Relaxed surfaces of La11Ni4Ag9 (Cmmm)

Miller indices refer to the conventional cell with roughly a = 14.7 Å, b = 21.9 Å, c = 3.8 Å. A slab's termination, or an adsorbate's site, needn't be the most stable one. Unless it was free, the lattice is the bulk crystal's, which may come from another functional.

A (331) slab (36 Ag, 44 La and 16 Ni atoms), relaxed in r2SCAN+rVV10 with the first 40 atoms held:
96
Lattice="13.0197 0 0 5.0233 16.4529 0 0 0 26.5769" pbc="T T F"
La 14.115 3.621 11.267
La 13.045 14.551 11.303
Ag 13.119 0.61 11.519
Ni 6.012 6.108 11.506
La 6.722 3.267 11.599
La 7.47 8.647 11.696
Ag 5.648 0.161 11.939
Ag 9.022 5.665 11.92
Ag 12.395 11.17 11.902
La 5.023 13.892 11.92
La 10.573 2.683 12.145
La 11.321 8.064 12.242
Ni 12.031 5.222 12.335
Ag 4.924 10.72 12.322
La 10.022 13.232 12.537
La 3.928 7.709 12.574
Ni 9.623 10.425 12.599
Ag 15.615 15.835 12.668
Ag 4.001 4.529 12.984
La 3.016 1.466 13.285
La 15.027 12.426 13.292
Ag 14.042 9.363 13.593
Ag 7.451 14.51 13.909
La 8.021 0.659 14.039
Ni 8.42 3.467 13.978
La 14.115 6.182 14.003
Ni 6.012 8.669 14.242
Ag 13.119 3.171 14.255
La 6.722 5.828 14.335
La 7.47 11.209 14.432
Ag 12.395 13.731 14.638
La 0 0 14.657
Ag 5.648 2.722 14.675
Ag 9.022 8.226 14.657
La 10.573 5.244 14.881
La 11.321 10.625 14.978
Ni 12.031 7.783 15.071
Ag 4.924 13.282 15.058
La 3.928 10.271 15.31
La 10.022 15.794 15.274
La 15.112 7.892 8.142
Ag 14.131 4.782 8.409
La 1.173 1.486 8.525
La 13.316 12.117 8.452
Ag 7.44 9.173 8.662
Ni 13.42 14.727 8.814
La 6.605 0.664 8.91
La 7.532 6.014 9.048
Ag 5.245 14.757 9.007
Ni 6.185 3.412 9.101
La 5.063 11.345 9.141
Ag 12.336 8.824 9.318
Ag 10.808 13.94 9.322
La 10.647 0.097 9.414
Ag 9.008 3.032 9.418
La 11.29 5.588 9.497
Ni 12.131 2.611 9.64
Ag 4.914 8.156 9.597
La 4.016 5.083 9.709
La 9.917 10.772 9.765
Ni 9.579 7.748 9.939
Ag 15.686 13.313 9.917
Ag 3.931 1.919 10.194
La 8.048 15.238 10.425
La 15.017 9.927 10.671
Ag 13.991 6.793 10.795
Ni 8.442 0.823 11.107
Ag 7.398 11.941 11.256
Ag 10.645 1.95 15.321
Ni 9.601 13.069 15.47
Ag 4.052 7.098 15.782
La 3.026 3.964 15.906
La 15.018 15.107 16.152
Ag 14.112 11.973 16.383
Ni 8.464 6.143 16.638
Ag 2.357 0.579 16.66
La 8.126 3.12 16.812
La 14.027 8.808 16.868
Ni 5.912 11.281 16.937
Ag 13.129 5.735 16.98
La 6.754 8.304 17.08
Ag 9.035 10.86 17.159
La 7.396 13.795 17.163
Ag 5.707 5.067 17.258
Ag 12.258 16.405 17.255
La 12.98 2.547 17.436
La 10.511 7.878 17.529
Ni 11.858 10.48 17.476
Ag 4.802 15.587 17.57
La 11.438 13.227 17.667
Ni 9.646 15.617 17.763
Ag 10.603 4.718 17.915
La 4.727 1.775 18.125
La 3.85 12.405 18.052
Ag 3.912 9.11 18.168
La 2.931 6 18.435

A (241) slab (36 Ag, 44 La and 16 Ni atoms), relaxed in r2SCAN+rVV10 with the first 39 atoms held:
96
Lattice="13.5484 0 0 -5.6108 15.2619 0 0 0 27.3866" pbc="T T F"
La 5.864 10.818 11.594
Ag 5.25 7.686 11.796
La 3.775 4.88 12.058
La 1.061 12.382 12.125
Ag 3.326 1.708 12.23
Ni 1.962 15.071 12.165
La -3.749 14.105 12.534
Ag -0.082 9.117 12.625
La 10.161 1.088 12.694
Ni 12.08 3.307 12.73
La 6.459 2.375 13.039
Ag 9.188 4.298 13.011
La -1.632 6.222 12.983
Ag 8.715 10.801 13.043
Ag 4.05 13.058 12.98
Ni 6.295 5.289 13.292
La 8.215 7.508 13.329
Ag -0.701 14.741 13.398
La 2.966 9.753 13.489
Ag 1.501 6.888 13.793
Ni -2.746 8.787 13.858
La -1.844 11.476 13.897
La 1.053 3.717 13.965
Ag 13.126 0.91 14.227
La 6.901 13.04 14.429
Ag 6.287 9.908 14.631
La 4.811 7.102 14.892
Ni 8.61 2.031 15
La 2.097 14.604 14.96
Ag 4.363 3.93 15.065
La 2.898 1.065 15.368
La 11.197 3.31 15.529
Ag 0.955 11.339 15.459
Ni -0.431 5.529 15.565
Ag 10.697 0.018 15.815
Ag 10.225 6.52 15.846
La -0.595 8.443 15.818
La 7.496 4.597 15.874
Ag -3.796 13.022 15.877
La 1.087 5.888 8.089
La 6.948 15.148 8.258
Ag -0.067 2.986 8.481
La 4.964 8.857 8.755
Ag 5.703 12.109 8.831
La 3.063 2.854 9.052
La 0.164 10.344 9.081
Ag 4.052 5.902 9.183
Ni 0.926 12.739 9.628
Ag -3.572 14.957 9.567
La 8.736 11.963 9.699
La 3.534 14.181 9.88
Ni 11.115 1.101 9.971
Ag -0.952 7.12 9.996
La 10.917 4.117 10.128
Ag 3.067 10.949 10.057
La 5.335 0.094 10.246
Ag 8.16 2.078 10.418
Ag 7.706 8.575 10.353
Ni 5.223 2.945 10.534
La 7.158 5.308 10.467
Ag -1.763 12.484 10.455
La 2.061 7.809 10.84
Ag 0.522 4.758 10.895
La -2.873 9.277 11.06
La 0.072 1.596 11.223
Ni 9.714 6.452 11.158
Ag 6.525 13.974 11.227
La 9.227 9.707 16.083
Ni 7.284 7.523 16.272
Ag 5.98 1.705 16.404
La 4.086 12.099 16.366
La -0.843 13.677 16.534
Ag 2.603 9.194 16.677
La 2.088 6.062 16.882
Ni -1.686 11.09 16.862
Ag 0.582 3.191 17.033
Ag 7.313 11.897 17.344
La 7.805 15.253 17.355
Ni 9.734 4.444 17.742
La 8.855 1.443 17.844
Ag 5.379 5.88 17.77
La 5.742 9.122 17.832
La 3.648 3.07 18.078
Ni 0.419 7.968 18.118
Ag 1.831 13.645 18.081
La -1.322 5.662 18.308
Ag -2.346 8.82 18.432
Ag -2.761 15.133 18.415
Ag 11.72 2.546 18.468
Ni 8.475 9.536 18.5
La 0.513 10.685 18.607
La 8.54 6.646 18.687
Ag 6.736 3.536 18.783
La -3.419 11.919 18.911
Ni -0.813 13.192 19.022
La 5.651 0.353 19.627
